Relaxed structures from a DFT study of the reaction Si-N + H2O → Si-OH + H-N of one molecule with one Si-N bond in hydrogenated amorphous silicon carbonitride (SiCN:H) with 39% H (modelled as Si36N22C28H54)

They can include metastable forms, forms that only their symmetry keeps from distorting, and reference structures, such as a clean host or a free molecule. Many lattices were held, and may come from another functional. Learned potentials proposed many of the starting structures, and made any amorphous part.

A cell of the film with the gas or its products, at a minimum along the reaction's path (28 C, 56 H, 22 N, 1 O and 36 Si atoms), relaxed in r2SCAN+rVV10:
143
Lattice="11.5693 0.2679 -0.4327 0.2692 11.4984 0.0281 -0.4302 0.0328 11.6362" pbc="T T T"
C 7.873 11.031 0.106
Si 8.815 0.948 0.301
H 8.319 3.373 0.332
C 5.381 6.871 0.333
N 4.96 2.965 0.391
H 0.38 3.437 0.557
H 0.521 5.333 0.648
H 11.426 8.431 0.727
H 3.568 9.715 0.703
C 0.185 2.389 0.77
Si 3.417 3.656 0.948
C 8.009 2.543 0.986
H 11.002 2.663 1.124
Si 3.682 6.767 1.083
H 6.155 6.791 1.103
C 0.739 8.814 1.128
H 4.785 10.8 1.08
C 5.055 0.234 1.24
Si 1.768 1.486 1.188
Si 0.355 10.643 1.192
C 10.17 0.262 1.546
Si 6.281 3.055 1.549
Si 6.981 10.995 1.811
N 1.787 11.399 1.843
H 10.709 1.16 1.881
H 8.552 2.732 1.927
H 6.449 4.485 1.926
C 3.364 5.173 1.968
O 9.876 5.065 2.142
H 10.777 4.7 2.175
C 2.903 2.384 2.273
H 4.073 8.889 2.312
H 11.547 6.861 2.486
C 3.474 7.989 2.499
Si 4.313 1.223 2.606
H 4.281 5.02 2.564
H 9.362 4.483 2.721
Si 1.661 8.408 2.714
N 6.278 9.75 2.85
N 7.794 0.332 2.961
N 5.721 2.19 2.977
H 6.861 8.951 3.106
Si 9.69 11.228 3.223
H 9.642 9.742 3.301
Si 2.122 5.448 3.439
C 0.921 6.863 3.405
Si 2.118 11.292 3.522
H 5.638 6.709 3.674
N 1.462 9.738 3.822
Si 2.084 2.617 3.911
N 1.131 4.072 3.92
C 3.921 11.544 3.94
Si 6.881 1.398 3.986
Si 4.305 7.276 4.047
N 1.037 1.224 4.136
Si 5.345 10.336 4.246
H 7.194 3.565 4.409
H 0.689 7.001 4.471
N 7.744 2.732 4.626
N 3.346 5.867 4.66
H 1.176 9.452 4.745
H 10.801 5.704 4.768
N 10.54 11.688 4.793
Si 11.378 1.54 4.904
N 10.506 3.052 4.925
H 5.452 4.364 4.986
C 5.916 0.34 5.163
C 4.751 8.758 5.178
Si -0.006 4.185 5.29
H 9.55 8.594 5.255
C 3.23 2.727 5.445
Si 4.167 1.017 5.469
Si 4.066 4.486 5.512
H 8.598 5.549 5.559
Si 8.958 3.084 5.792
H 3.871 9.054 5.769
H 5.516 8.422 5.896
H 8.351 9.715 5.921
H 6.52 0.178 6.064
C 9.342 9.275 6.087
H 1.541 10.09 6.235
Si 10.665 10.583 6.23
H 0.801 8.469 6.319
C 8.654 4.826 6.38
N 0.961 4.154 6.722
N 0.745 1.394 6.802
C 0.801 9.473 6.766
Si 1.921 2.718 6.886
H 7.7 4.858 6.921
H 1.508 5.002 6.875
N 3.823 0.24 6.96
H 9.301 8.679 7.005
H 4.516 10.81 7.014
H 9.44 5.157 7.07
N 8.532 2.047 7.176
N 4.081 4.886 7.192
H 7.569 2.386 7.321
H 4.198 5.859 7.458
C 10.639 11.45 7.92
H 5.51 2.844 7.98
H 7.191 10.947 7.96
H 2.896 8.594 8.311
Si 0.34 0.786 8.357
Si 8.815 0.869 8.421
Si 4.331 3.672 8.398
Si 1.676 9.452 8.416
Si 3.307 0.724 8.512
C 2.829 2.558 8.497
N 7.761 11.275 8.736
H 0.667 6.019 8.761
H 11.199 4.952 8.862
C 2.06 11.212 8.901
H 9.289 8.559 9.186
H 5.587 1.053 9.338
H 10.819 6.636 9.314
Si 10.916 10.299 9.445
N 0.194 2.116 9.532
C 0.059 5.647 9.591
H 4.665 4.341 9.669
N 0.63 8.832 9.684
C 4.678 0.645 9.787
H 6.666 9.216 9.848
C 9.414 9.31 9.982
H 5.173 11.085 10.019
Si 1.79 2.643 10.062
H 8.517 2.602 10.092
Si 7.781 10.171 10.115
C 8.999 1.615 10.178
Si 10.802 1.778 10.442
H 3.586 9.409 10.649
Si 1.916 11.213 10.732
H 9.674 8.747 10.884
N 2.006 4.021 11.127
Si 1.054 5.479 11.142
C 0.053 11.235 11.095
H 5.105 6.094 11.245
Si 1.378 8.466 11.247
C 2.317 1.326 11.266
C 2.766 9.675 11.325
H 6.617 11.618 11.27
Si 4.153 1.347 11.445
H 5.093 7.856 11.448
N 2.017 6.879 11.454

A cell of the film with the gas or its products, at a minimum along the reaction's path (28 C, 56 H, 22 N, 1 O and 36 Si atoms), relaxed in r2SCAN+rVV10:
143
Lattice="11.5693 0.2679 -0.4327 0.2692 11.4984 0.0281 -0.4302 0.0328 11.6362" pbc="T T T"
H 5.535 7.892 -0.136
H 8.105 3.339 0.008
C 7.817 11.053 0.042
Si 8.779 0.953 0.184
N 4.94 3.046 0.362
C 5.398 6.942 0.391
H 0.392 3.494 0.476
H 0.541 5.402 0.64
C 0.178 2.453 0.701
H 11.47 8.478 0.706
H 3.591 9.821 0.692
C 7.965 2.598 0.813
Si 3.4 3.735 0.921
Si 1.766 1.55 1.126
H 10.991 2.763 1.054
Si 3.684 6.831 1.108
C 0.784 8.86 1.124
Si 0.351 10.668 1.112
H 4.79 10.897 1.077
C 5.06 0.332 1.226
H 6.157 6.882 1.177
C 10.404 11.73 1.363
H 10.675 1.168 1.465
Si 6.281 3.133 1.493
H 8.636 2.96 1.61
H 6.487 4.564 1.846
Si 6.996 11.089 1.783
N 1.739 11.491 1.843
C 3.34 5.235 1.985
C 2.871 2.463 2.246
H 4.086 8.96 2.308
H 11.557 6.927 2.458
C 3.477 8.072 2.52
Si 4.316 1.332 2.579
H 4.254 5.056 2.579
Si 1.669 8.481 2.739
N 6.296 9.843 2.829
N 7.773 0.495 2.872
N 5.703 2.329 2.954
H 6.914 9.078 3.107
H 0.387 1.516 3.242
H 9.644 10.039 3.246
Si 9.749 11.561 3.166
O 10.038 1.845 3.309
C 0.904 6.946 3.416
Si 2.1 5.535 3.474
Si 2.172 11.323 3.487
H 9.298 2.437 3.57
H 5.641 6.788 3.691
C 3.664 0.136 3.888
Si 6.877 1.518 3.935
Si 2.125 2.768 3.912
N 1.527 9.796 3.899
N 1.115 4.167 4.004
N 0.98 1.35 4.067
Si 4.314 7.367 4.066
Si 5.372 10.427 4.223
H 7.333 3.69 4.276
H 0.612 9.845 4.35
H 0.641 7.099 4.472
N 7.794 2.836 4.599
N 3.35 5.956 4.673
Si 11.181 1.657 4.886
H 5.46 4.432 4.946
H 10.834 5.847 4.884
N 10.632 11.621 4.887
C 5.938 0.448 5.116
H 9.394 8.676 5.217
C 4.775 8.862 5.176
N 10.486 3.257 5.279
C 3.248 2.793 5.424
Si 0.005 4.312 5.441
Si 4.195 1.098 5.45
Si 4.089 4.568 5.5
H 8.418 5.665 5.712
H 3.9 9.172 5.766
Si 8.871 3.225 5.927
H 5.545 8.533 5.893
H 8.29 9.868 5.91
H 6.549 0.29 6.012
H 1.358 9.275 5.972
C 9.231 9.331 6.082
Si 10.677 10.51 6.247
C 8.413 4.926 6.522
N 0.783 1.446 6.706
N 1.068 4.27 6.792
C 0.692 9.188 6.833
N 3.919 0.32 6.945
Si 1.933 2.769 6.873
H 1.698 5.068 6.89
H 0.389 8.128 6.876
H 7.407 4.916 6.959
H 9.115 8.696 6.967
H 4.687 10.931 7.012
N 8.443 2.058 7.17
N 4.136 4.939 7.182
H 7.446 2.277 7.309
H 9.114 5.27 7.292
H 4.218 5.91 7.464
H 7.275 10.865 7.894
C 10.669 11.462 7.886
H 5.533 2.885 7.963
Si 0.369 0.816 8.264
H 2.953 8.624 8.326
Si 8.823 0.86 8.371
Si 4.358 3.713 8.383
Si 1.706 9.451 8.372
Si 3.334 0.768 8.479
C 2.857 2.598 8.471
H 0.628 6.085 8.743
N 7.773 11.259 8.688
C 2.09 11.239 8.822
H 11.174 5.027 8.881
H 9.348 8.592 9.19
H 5.608 1.071 9.319
H 10.808 6.716 9.333
Si 10.957 10.339 9.421
N 0.212 2.144 9.466
C 0.042 5.725 9.592
H 4.682 4.382 9.657
N 0.677 8.877 9.69
C 4.688 0.693 9.771
H 6.715 9.181 9.798
H 8.535 2.605 9.981
Si 1.794 2.695 10.017
C 9.456 9.353 9.98
H 5.159 11.131 10.018
C 9.012 1.621 10.099
Si 7.795 10.172 10.084
Si 10.813 1.806 10.374
H 3.638 9.464 10.659
Si 1.946 11.258 10.659
H 9.719 8.803 10.889
C 0.109 11.283 11.041
N 2.001 4.08 11.091
Si 1.065 5.549 11.124
C 2.325 1.377 11.224
Si 1.425 8.522 11.242
H 6.539 11.588 11.201
H 5.143 6.162 11.313
C 2.804 9.743 11.312
Si 4.158 1.421 11.416
N 2.055 6.931 11.447

A cell of the film after the reaction (28 C, 56 H, 22 N, 1 O and 36 Si atoms), relaxed in r2SCAN+rVV10:
143
Lattice="11.5693 0.2679 -0.4327 0.2692 11.4984 0.0281 -0.4302 0.0328 11.6362" pbc="T T T"
H 5.537 7.898 -0.127
H 8.106 3.343 0.01
C 7.817 11.056 0.043
Si 8.779 0.956 0.184
N 4.94 3.046 0.362
C 5.393 6.94 0.385
H 0.394 3.496 0.478
H 0.538 5.399 0.638
C 0.179 2.454 0.701
H 11.467 8.48 0.709
H 3.589 9.822 0.693
C 7.965 2.6 0.815
Si 3.401 3.736 0.921
Si 1.766 1.551 1.126
H 10.992 2.765 1.054
Si 3.682 6.832 1.108
C 0.781 8.862 1.127
Si 0.35 10.67 1.113
H 4.791 10.897 1.077
C 5.06 0.333 1.226
H 6.156 6.859 1.165
C 10.404 11.733 1.364
H 10.675 1.171 1.465
Si 6.281 3.134 1.493
H 8.636 2.962 1.612
H 6.486 4.565 1.846
Si 6.997 11.091 1.784
N 1.739 11.492 1.844
C 3.34 5.235 1.984
C 2.872 2.464 2.246
H 4.086 8.96 2.308
H 11.557 6.927 2.463
C 3.477 8.072 2.521
Si 4.317 1.333 2.579
H 4.255 5.057 2.578
Si 1.67 8.482 2.741
N 6.297 9.844 2.829
N 7.773 0.497 2.873
N 5.703 2.33 2.954
H 6.914 9.078 3.106
H 0.388 1.517 3.243
H 9.644 10.041 3.247
Si 9.749 11.564 3.166
O 10.039 1.847 3.309
C 0.906 6.946 3.418
Si 2.102 5.535 3.474
Si 2.172 11.324 3.487
H 9.299 2.44 3.57
H 5.644 6.788 3.688
C 3.665 0.136 3.888
Si 6.877 1.52 3.936
Si 2.126 2.768 3.912
N 1.528 9.796 3.902
N 1.116 4.167 4.005
N 0.98 1.351 4.068
Si 4.317 7.366 4.066
Si 5.374 10.427 4.223
H 7.335 3.692 4.275
H 0.609 9.849 4.347
H 0.646 7.1 4.475
N 7.795 2.838 4.599
N 3.353 5.954 4.673
Si 11.182 1.658 4.888
H 5.462 4.429 4.944
H 10.836 5.848 4.885
N 10.63 11.623 4.888
C 5.938 0.448 5.117
H 9.379 8.687 5.217
C 4.778 8.861 5.176
N 10.487 3.258 5.279
C 3.249 2.792 5.424
Si 0.007 4.313 5.441
Si 4.195 1.097 5.451
Si 4.093 4.566 5.499
H 8.423 5.669 5.712
H 3.903 9.17 5.767
Si 8.872 3.228 5.927
H 5.549 8.532 5.891
H 8.279 9.876 5.921
H 6.549 0.291 6.013
H 1.344 9.268 5.973
C 9.221 9.338 6.085
Si 10.671 10.513 6.249
C 8.416 4.929 6.522
N 0.783 1.446 6.707
N 1.071 4.271 6.792
C 0.682 9.186 6.837
N 3.915 0.317 6.943
Si 1.934 2.768 6.873
H 1.703 5.068 6.888
H 0.373 8.128 6.889
H 7.409 4.919 6.957
H 9.111 8.7 6.969
H 4.682 10.926 7.01
N 8.444 2.06 7.169
N 4.142 4.932 7.182
H 7.446 2.277 7.305
H 9.115 5.271 7.293
H 4.24 5.902 7.468
H 5.529 2.858 7.931
H 7.283 10.861 7.893
C 10.667 11.464 7.888
Si 0.368 0.816 8.264
H 2.947 8.621 8.323
Si 8.823 0.863 8.372
Si 4.368 3.696 8.372
Si 1.702 9.45 8.373
Si 3.333 0.764 8.478
C 2.858 2.595 8.47
H 0.633 6.075 8.74
N 7.772 11.263 8.689
C 2.088 11.238 8.823
H 11.168 5.029 8.884
H 9.345 8.594 9.19
H 5.608 1.064 9.317
H 10.815 6.724 9.327
Si 10.954 10.341 9.423
N 0.213 2.145 9.466
H 4.725 4.347 9.648
C 0.043 5.725 9.591
N 0.673 8.878 9.692
C 4.686 0.69 9.77
H 6.713 9.185 9.799
H 8.536 2.61 9.982
Si 1.796 2.695 10.016
C 9.454 9.355 9.981
H 5.155 11.129 10.021
C 9.012 1.625 10.1
Si 7.794 10.175 10.085
Si 10.814 1.808 10.375
H 3.635 9.462 10.659
Si 1.945 11.258 10.659
H 9.716 8.803 10.889
C 0.108 11.285 11.042
N 2.002 4.081 11.09
Si 1.063 5.549 11.124
C 2.325 1.378 11.224
Si 1.421 8.524 11.245
H 6.539 11.592 11.201
H 5.126 6.17 11.292
C 2.802 9.743 11.312
Si 4.158 1.421 11.416
N 2.048 6.932 11.452
